Relaxed surfaces of NaHf3S6 (C2/m)

Miller indices refer to the conventional cell with roughly a = 6.3 Å, b = 10.8 Å, c = 7.2 Å, beta = 106.9°. A slab's termination, or an adsorbate's site, needn't be the most stable one. Unless it was free, the lattice is the bulk crystal's, which may come from another functional.

A (001) slab (12 Hf, 4 Na and 24 S atoms), relaxed in r2SCAN+rVV10:
40
Lattice="6.2449 0 0 -0.0016 10.8156 0 0 0 28.4227" pbc="T T F"
Na 4.669 8.112 7.697
S 2.61 0.891 9.375
S 5.735 2.706 9.367
S 2.61 4.52 9.372
S 5.732 6.305 9.38
S 2.578 8.113 9.387
S 5.731 9.921 9.377
Hf 0.533 0.926 10.835
Hf 3.65 2.707 10.813
Hf 0.535 4.483 10.836
Hf 3.635 6.287 10.873
Hf 0.515 8.114 10.893
Hf 3.636 9.939 10.872
S 4.688 0.923 12.321
S 1.569 2.695 12.324
S 4.703 4.498 12.322
S 1.551 6.309 12.336
S 4.67 8.105 12.337
S 1.566 9.926 12.335
Na 2.618 4.493 14.209
Na 5.71 9.934 14.214
S 0.516 0.916 16.099
S 3.642 2.689 16.101
S 0.518 4.501 16.088
S 3.658 6.322 16.085
S 0.532 8.118 16.087
S 3.625 9.929 16.1
Hf 1.568 6.313 17.53
Hf 4.693 8.14 17.55
Hf 4.68 0.905 17.609
Hf 1.551 2.685 17.588
Hf 4.692 4.488 17.55
Hf 1.548 9.944 17.587
S 5.72 2.721 19.048
S 2.597 4.507 19.046
S 5.75 6.314 19.036
S 2.596 8.122 19.042
S 2.595 0.906 19.056
S 5.719 9.907 19.05
Na 3.659 6.315 20.726

A (001) slab (6 Hf, 2 Na and 12 S atoms), relaxed in r2SCAN+rVV10 with the first 7 atoms held:
20
Lattice="6.2441 0 0 -3.1221 5.4085 0 0 0 26.5454" pbc="T T F"
Na 3.122 0 12.334
S 1.028 0 14.211
S 4.167 1.812 14.214
S 1.045 3.596 14.214
Hf 5.202 0 15.69
Hf 2.08 1.8 15.69
Hf -1.043 3.608 15.69
S 3.12 0 7.524
S -0.002 1.803 7.526
S 3.12 3.606 7.526
Hf 1.04 0 8.962
Hf 4.16 1.802 8.962
Hf 1.038 3.606 8.962
S 5.211 0 10.454
S 2.075 1.811 10.454
S -1.047 3.597 10.454
S 3.149 0 17.203
S -0.016 1.828 17.201
S 3.106 3.581 17.201
Na 1.037 0 18.775
